Relaxed structures from a DFT study of an adlayer of acac on Al/Ir-terminated IrAl(110)

They can include metastable forms and reference structures, such as a clean host or a free molecule. Learned potentials proposed many of the starting structures, and made any amorphous part.

A slab (56 Al, 40 C, 56 H, 56 Ir and 16 O atoms), relaxed in rev-vdW-DF2 with the first 56 atoms held:
224
Lattice="14.7277 0 0 -4.9092 12.1497 0 0 0 27.5" pbc="T T F"
Al 3.682 0 6
Al 11.046 0 6
Ir 1.227 0.868 6
Ir 8.591 0.868 6
Al 6.137 1.736 6
Al 13.5 1.736 6
Ir 3.682 2.603 6
Ir 11.046 2.603 6
Al 1.227 3.471 6
Al 8.591 3.471 6
Ir -1.227 4.339 6
Ir 6.137 4.339 6
Al 3.682 5.207 6
Al 11.046 5.207 6
Ir 1.227 6.075 6
Ir 8.591 6.075 6
Al -1.227 6.943 6
Al 6.137 6.943 6
Ir 3.682 7.811 6
Ir 11.046 7.811 6
Al 1.227 8.678 6
Al 8.591 8.678 6
Ir -1.227 9.546 6
Ir 6.137 9.546 6
Al -3.682 10.414 6
Al 3.682 10.414 6
Ir 1.227 11.282 6
Ir 8.591 11.282 6
Al 0 0 8.126
Al 7.364 0 8.126
Ir 4.909 0.868 8.126
Ir 12.273 0.868 8.126
Al 2.455 1.736 8.126
Al 9.819 1.736 8.126
Ir 0 2.603 8.126
Ir 7.364 2.603 8.126
Al 4.909 3.471 8.126
Al 12.273 3.471 8.126
Ir 2.455 4.339 8.126
Ir 9.819 4.339 8.126
Al 0 5.207 8.126
Al 7.364 5.207 8.126
Ir -2.455 6.075 8.126
Ir 4.909 6.075 8.126
Al 2.455 6.943 8.126
Al 9.819 6.943 8.126
Ir 0 7.811 8.126
Ir 7.364 7.811 8.126
Al -2.455 8.678 8.126
Al 4.909 8.678 8.126
Ir 2.455 9.546 8.126
Ir 9.819 9.546 8.126
Al 0 10.414 8.126
Al 7.364 10.414 8.126
Ir -2.455 11.282 8.126
Ir 4.909 11.282 8.126
Al 3.698 0.045 10.249
Ir 1.211 0.867 10.199
Ir 3.672 2.617 10.205
Al 8.597 3.493 10.237
Ir 6.148 4.332 10.182
Al 3.699 5.173 10.246
Ir 1.227 6.033 10.202
Ir 8.596 6.095 10.174
Al -1.252 6.928 10.214
Al 6.13 6.926 10.202
Ir 3.679 7.805 10.171
Ir 11.036 7.814 10.201
Al 1.241 8.695 10.207
Al 8.583 8.667 10.235
Ir 6.119 9.543 10.156
Ir -1.219 9.599 10.188
Al -3.7 10.434 10.238
Ir 8.607 11.262 10.214
Al 6.118 12.135 10.247
Al 13.51 1.715 10.285
Al 6.141 1.765 10.258
Ir 11.051 2.606 10.271
Al 1.254 3.432 10.27
Ir -1.233 4.329 10.257
Al 11.06 5.224 10.251
Al 3.666 10.39 10.264
Ir 8.607 0.871 10.375
Ir 1.237 11.296 10.367
Ir -0.039 7.875 12.129
Ir 12.32 0.688 12.24
Ir 9.79 4.454 12.213
Ir 4.95 6.057 12.213
Ir 7.291 7.766 12.189
Al -2.493 8.76 12.243
Ir -2.5 11.419 12.215
Ir 4.836 1.088 12.275
Ir 7.282 2.845 12.26
Ir 2.503 4.276 12.332
Al 0.047 5.168 12.328
Al 2.512 6.863 12.297
Ir 2.536 9.326 12.277
Al 7.349 10.305 12.327
Ir 4.971 11.011 12.26
Ir 0.077 2.576 12.356
Ir 9.81 9.548 12.351
Al 7.338 0.075 12.517
Al 9.827 1.856 12.533
Al 12.329 3.504 12.474
Ir 12.119 6.286 12.453
Al -0.054 10.406 12.605
Al 0.011 0.053 12.7
Al 9.645 6.971 12.696
Al 2.47 1.747 12.816
Al 7.317 5.292 12.946
Al 4.925 3.58 13.003
Al 4.954 8.55 13.008
O 11.084 1.237 13.945
O 3.712 11.752 13.949
O 6.139 0.444 14.056
O 8.682 2.205 14.07
O -0.348 5.392 14.071
O 1.201 10.007 14.091
O -1.339 10.735 14.134
C -1.339 6.305 14.198
C 9.404 10.349 14.335
O 12.15 3.553 14.431
H -0.002 7.956 14.426
C 10.463 9.298 14.379
C 0.272 2.837 14.538
O 2.054 4.514 14.469
C 12.015 5.892 14.538
O 9.795 11.654 14.47
H 4.218 6.011 14.635
O 9.497 7.156 14.664
H -3.305 9.723 14.667
H 7.328 10.722 14.713
O 2.252 1.518 14.757
O 7.109 5.456 14.793
H 2.904 7.152 14.765
O 4.797 3.613 14.89
C -0.882 7.523 14.943
O 5.242 8.436 14.886
H -0.703 2.841 15.03
C 1.01 4.085 15.022
H -1.665 8.281 15.018
H 7.774 9.024 14.96
C 11.891 4.592 15.096
C 8.127 10.056 15.074
C 11.168 1.368 15.231
H 11.557 6.642 15.171
C 10.098 8.136 15.172
C 3.653 11.662 15.246
C 6.291 0.47 15.343
H 13.184 0.64 15.269
C 1.139 1.875 15.254
C 8.924 2.332 15.341
C 3.712 6.688 15.353
C 1.031 9.809 15.365
C -1.256 10.688 15.428
H 5.645 10.901 15.369
H 3.005 9.123 15.546
H 4.302 1.207 15.647
H 6.995 3.126 15.626
H -3.269 11.394 15.707
C 4.678 7.724 15.817
C 10.102 1.911 15.934
C 2.539 12.128 15.94
C 12.385 0.938 15.958
C 6.793 5.597 16.02
H -0.564 7.233 15.964
C -0.122 10.181 16.045
C 4.773 11.062 16.003
C 4.805 4.053 16.094
C 2.087 9.115 16.129
H 8.25 10.281 16.146
C 5.219 1.016 16.213
C 7.91 2.977 16.198
H 3.264 6.118 16.17
H 1.785 8.072 16.31
C -2.376 11.155 16.291
C 0.663 4.649 16.385
H 4.475 10.086 16.398
H 3.069 2.87 16.546
H 8.297 3.951 16.524
H -0.424 4.659 16.529
H 1.048 5.674 16.461
H 12.155 0.091 16.624
H 0.317 0.477 16.648
H 12.729 1.76 16.6
H 5.578 1.954 16.647
C 11.577 4.514 16.567
C 5.725 4.94 16.648
H 7.634 7.497 16.552
C 10.404 8.173 16.646
C 0.778 1.474 16.663
H 10.485 4.567 16.709
H 8.71 6.104 16.747
H -3.307 8.556 16.807
H -2.044 12.06 16.814
C 7.678 6.448 16.878
H 5.029 11.672 16.878
H 10.181 1.993 17.018
H 11.933 3.582 17.016
H 2.579 12.103 17.03
H 5.031 0.336 17.054
H 0.05 2.169 17.092
H 7.721 2.391 17.108
C 3.741 3.562 17.052
H 12.02 5.374 17.092
H 10.309 7.191 17.118
H 9.706 8.87 17.145
H 2.255 9.584 17.107
H -0.133 10.056 17.128
H -2.602 10.413 17.07
H 1.102 4.054 17.198
C 4.837 7.892 17.201
H 1.662 1.437 17.312
H 3.173 4.418 17.442
O 6.643 9.425 17.57
H 5.576 5.178 17.701
H 4.176 7.248 17.786
H 4.197 3.065 17.923
H 7.393 6.398 17.936
C 5.718 8.703 17.992
C 5.515 8.621 19.506
H 4.552 8.181 19.799
H 6.324 8.012 19.943
H 5.608 9.63 19.933

A slab (56 Al, 40 C, 56 H, 56 Ir and 16 O atoms), relaxed in rev-vdW-DF2 with the first 56 atoms held:
224
Lattice="14.7277 0 0 -4.9092 12.1497 0 0 0 27.5" pbc="T T F"
Al 3.682 0 6
Al 11.046 0 6
Ir 1.227 0.868 6
Ir 8.591 0.868 6
Al 6.137 1.736 6
Al 13.5 1.736 6
Ir 3.682 2.603 6
Ir 11.046 2.603 6
Al 1.227 3.471 6
Al 8.591 3.471 6
Ir -1.227 4.339 6
Ir 6.137 4.339 6
Al 3.682 5.207 6
Al 11.046 5.207 6
Ir 1.227 6.075 6
Ir 8.591 6.075 6
Al -1.227 6.943 6
Al 6.137 6.943 6
Ir 3.682 7.811 6
Ir 11.046 7.811 6
Al 1.227 8.678 6
Al 8.591 8.678 6
Ir -1.227 9.546 6
Ir 6.137 9.546 6
Al -3.682 10.414 6
Al 3.682 10.414 6
Ir 1.227 11.282 6
Ir 8.591 11.282 6
Al 0 0 8.126
Al 7.364 0 8.126
Ir 4.909 0.868 8.126
Ir 12.273 0.868 8.126
Al 2.455 1.736 8.126
Al 9.819 1.736 8.126
Ir 0 2.603 8.126
Ir 7.364 2.603 8.126
Al 4.909 3.471 8.126
Al 12.273 3.471 8.126
Ir 2.455 4.339 8.126
Ir 9.819 4.339 8.126
Al 0 5.207 8.126
Al 7.364 5.207 8.126
Ir -2.455 6.075 8.126
Ir 4.909 6.075 8.126
Al 2.455 6.943 8.126
Al 9.819 6.943 8.126
Ir 0 7.811 8.126
Ir 7.364 7.811 8.126
Al -2.455 8.678 8.126
Al 4.909 8.678 8.126
Ir 2.455 9.546 8.126
Ir 9.819 9.546 8.126
Al 0 10.414 8.126
Al 7.364 10.414 8.126
Ir -2.455 11.282 8.126
Ir 4.909 11.282 8.126
Al 3.704 0.034 10.238
Ir 1.207 0.866 10.2
Ir 3.671 2.619 10.202
Ir 11.043 2.623 10.23
Al 8.605 3.486 10.225
Ir 6.144 4.345 10.175
Al 3.692 5.173 10.239
Ir 1.222 6.034 10.206
Ir 8.597 6.089 10.176
Al -1.256 6.926 10.222
Al 6.133 6.932 10.208
Ir 3.687 7.8 10.175
Ir 11.037 7.807 10.203
Al 1.247 8.691 10.214
Al 8.585 8.664 10.232
Ir -1.216 9.59 10.191
Ir 6.123 9.55 10.164
Al -3.694 10.427 10.239
Ir 8.613 11.249 10.224
Ir 8.604 0.847 10.288
Al 13.503 1.726 10.257
Al 6.145 1.761 10.252
Al 1.248 3.437 10.271
Ir -1.239 4.336 10.264
Al 11.057 5.218 10.274
Al 3.671 10.389 10.271
Al 6.117 12.145 10.252
Ir 1.253 11.281 10.397
Ir -0.041 7.874 12.136
Ir 12.251 0.867 12.208
Ir 7.393 2.73 12.227
Ir 9.758 4.435 12.239
Ir 4.955 6.017 12.208
Ir 7.313 7.773 12.188
Ir -2.49 11.41 12.203
Ir 4.828 1.06 12.257
Ir 0.051 2.6 12.345
Ir 2.494 4.269 12.328
Al 2.502 6.847 12.296
Al -2.505 8.757 12.254
Ir 2.568 9.292 12.283
Ir 9.796 9.56 12.339
Al 7.337 10.366 12.326
Ir 4.97 11.041 12.267
Al 0.02 5.176 12.36
Ir 12.108 6.276 12.475
Al 0 0.092 12.62
Al 7.316 0.222 12.59
Al 12.283 3.475 12.566
Al -0.024 10.412 12.608
Al 9.86 1.858 12.665
Al 9.66 6.973 12.72
Al 2.455 1.741 12.81
Al 4.957 3.524 12.949
Al 7.338 5.236 12.911
Al 4.968 8.531 12.957
O 3.695 11.758 13.877
O 1.311 10.028 14.047
O -0.35 5.437 14.11
O -1.251 10.72 14.145
O 6.158 0.468 14.177
C -1.365 6.33 14.243
C 9.367 10.455 14.314
H -0.073 8.029 14.441
C 10.383 9.375 14.391
O 9.785 11.747 14.378
O 10.259 1.673 14.481
C 0.26 2.799 14.526
O 12.173 3.544 14.523
O 2.035 4.481 14.452
H 4.282 5.881 14.591
C 11.995 5.891 14.564
H 7.312 10.952 14.588
O 2.243 1.477 14.742
O 7.079 5.372 14.74
O 9.452 7.213 14.67
H -3.372 9.773 14.686
O 4.781 3.506 14.823
H 2.977 7.038 14.763
O 5.336 8.294 14.816
H 7.897 2.726 14.912
H -0.717 2.763 15.016
C 1.005 4.037 15.021
C -0.922 7.56 14.979
H 7.667 9.235 14.991
C 8.059 10.261 15.016
H -1.728 8.294 15.089
C 1.125 1.82 15.232
H 9.048 4.013 15.164
C 11.946 4.592 15.169
H 11.5 6.634 15.181
C 9.981 8.225 15.195
C 3.774 11.711 15.183
C 3.799 6.562 15.322
C 1.189 9.839 15.327
C 6.429 0.507 15.442
H 5.181 10.135 15.382
C -1.114 10.693 15.434
H 3.196 9.181 15.479
H 5.845 11.755 15.475
C 9.839 2.116 15.629
C 8.692 3.063 15.605
C 4.784 7.585 15.765
C 4.987 11.14 15.777
H -3.136 11.371 15.765
H 4.477 1.236 15.903
C 7.641 0.054 15.957
C 4.859 3.87 16.047
C 6.906 5.33 16.002
H -0.562 7.269 15.985
C 0.048 10.216 16.028
H 3.369 5.993 16.149
C 2.277 9.159 16.066
H 8.16 10.595 16.061
H 1.99 8.11 16.24
O 12.486 0.846 16.274
C -2.225 11.138 16.323
C 5.432 1.045 16.401
C 0.692 4.592 16.393
H 0.095 0.493 16.51
H 3.059 2.779 16.506
H 1.08 5.616 16.466
C 0.715 1.397 16.611
H 8.281 3.242 16.606
H -0.389 4.595 16.566
C 5.876 4.622 16.633
H 8.874 5.83 16.616
C 11.786 4.564 16.665
H 7.723 7.176 16.665
C 10.146 8.313 16.684
H 5.841 1.984 16.804
H -1.899 12.044 16.849
C 10.397 1.801 16.864
H 10.715 4.571 16.924
C 7.844 6.104 16.871
H 10.982 8.972 16.941
H 4.926 11.104 16.87
H 7.779 0.072 17.038
C 3.756 3.457 16.997
H 2.448 9.621 17.046
C 11.638 1.133 17.135
H 0.052 2.141 17.064
H 12.22 3.653 17.089
H 12.239 5.463 17.11
H 10.284 7.33 17.148
C 4.967 7.752 17.137
H 9.228 8.765 17.106
H 0.064 10.108 17.113
H -2.415 10.383 17.1
H 1.15 3.986 17.187
H 5.303 0.363 17.253
H 1.571 1.205 17.268
H 3.219 4.353 17.339
O 6.862 9.171 17.459
H 9.837 2.159 17.731
H 5.795 4.766 17.711
H 4.296 7.136 17.741
H 4.171 2.979 17.896
H 7.655 5.926 17.938
C 5.851 8.592 17.897
C 11.924 0.748 18.584
H 7.018 11.796 18.64
H 12.933 1.085 18.866
H 11.19 1.143 19.3
C 5.501 8.769 19.373
H 4.954 9.72 19.491
H 4.866 7.965 19.77
H 6.424 8.848 19.963

A slab (56 Al and 56 Ir atoms), relaxed in rev-vdW-DF2 with the first 56 atoms held:
112
Lattice="14.7277 0 0 -4.9092 12.1497 0 0 0 27.5" pbc="T T F"
Al 3.682 0 6
Al 11.046 0 6
Ir 1.227 0.868 6
Ir 8.591 0.868 6
Al 6.137 1.736 6
Al 13.5 1.736 6
Ir 3.682 2.603 6
Ir 11.046 2.603 6
Al 1.227 3.471 6
Al 8.591 3.471 6
Ir -1.227 4.339 6
Ir 6.137 4.339 6
Al 3.682 5.207 6
Al 11.046 5.207 6
Ir 1.227 6.075 6
Ir 8.591 6.075 6
Al -1.227 6.943 6
Al 6.137 6.943 6
Ir 3.682 7.811 6
Ir 11.046 7.811 6
Al 1.227 8.678 6
Al 8.591 8.678 6
Ir -1.227 9.546 6
Ir 6.137 9.546 6
Al -3.682 10.414 6
Al 3.682 10.414 6
Ir 1.227 11.282 6
Ir 8.591 11.282 6
Al 0 0 8.126
Al 7.364 0 8.126
Ir 4.909 0.868 8.126
Ir 12.273 0.868 8.126
Al 2.455 1.736 8.126
Al 9.819 1.736 8.126
Ir 0 2.603 8.126
Ir 7.364 2.603 8.126
Al 4.909 3.471 8.126
Al 12.273 3.471 8.126
Ir 2.455 4.339 8.126
Ir 9.819 4.339 8.126
Al 0 5.207 8.126
Al 7.364 5.207 8.126
Ir -2.455 6.075 8.126
Ir 4.909 6.075 8.126
Al 2.455 6.943 8.126
Al 9.819 6.943 8.126
Ir 0 7.811 8.126
Ir 7.364 7.811 8.126
Al -2.455 8.678 8.126
Al 4.909 8.678 8.126
Ir 2.455 9.546 8.126
Ir 9.819 9.546 8.126
Al 0 10.414 8.126
Al 7.364 10.414 8.126
Ir -2.455 11.282 8.126
Ir 4.909 11.282 8.126
Ir 1.227 0.869 10.196
Ir 8.591 0.868 10.196
Ir 3.681 2.604 10.196
Ir 11.045 2.604 10.196
Ir -1.227 4.34 10.196
Ir 6.136 4.34 10.196
Ir 1.227 6.075 10.196
Ir 8.591 6.075 10.196
Ir 3.682 7.811 10.196
Ir 11.045 7.811 10.196
Ir -1.228 9.547 10.196
Ir 6.136 9.547 10.196
Ir 1.227 11.282 10.196
Ir 8.591 11.282 10.196
Al 3.681 0.001 10.268
Al 11.045 0.001 10.268
Al 6.136 1.736 10.268
Al 13.5 1.736 10.268
Al 1.227 3.472 10.269
Al 8.591 3.472 10.268
Al 3.682 5.207 10.268
Al 11.046 5.207 10.269
Al -1.227 6.943 10.268
Al 6.136 6.943 10.268
Al 1.227 8.679 10.268
Al 8.591 8.679 10.268
Al -3.682 10.414 10.268
Al 3.682 10.415 10.268
Ir 4.908 0.869 12.273
Ir 12.272 0.869 12.273
Ir -0.001 2.604 12.274
Ir 7.363 2.605 12.272
Ir 2.454 4.34 12.274
Ir 9.817 4.34 12.273
Ir -2.455 6.076 12.273
Ir 4.908 6.076 12.273
Ir -0.001 7.812 12.273
Ir 7.364 7.812 12.273
Ir 2.454 9.548 12.273
Ir 9.817 9.547 12.273
Ir -2.455 11.283 12.273
Ir 4.908 11.283 12.273
Al -0.001 0.001 12.506
Al 7.362 0.001 12.505
Al 2.452 1.737 12.505
Al 9.818 1.737 12.506
Al 4.909 3.473 12.506
Al 12.271 3.473 12.506
Al 0 5.208 12.506
Al 7.363 5.208 12.506
Al 2.453 6.944 12.506
Al 9.818 6.943 12.506
Al -2.456 8.68 12.506
Al 4.909 8.68 12.506
Al 0 10.416 12.505
Al 7.363 10.415 12.505
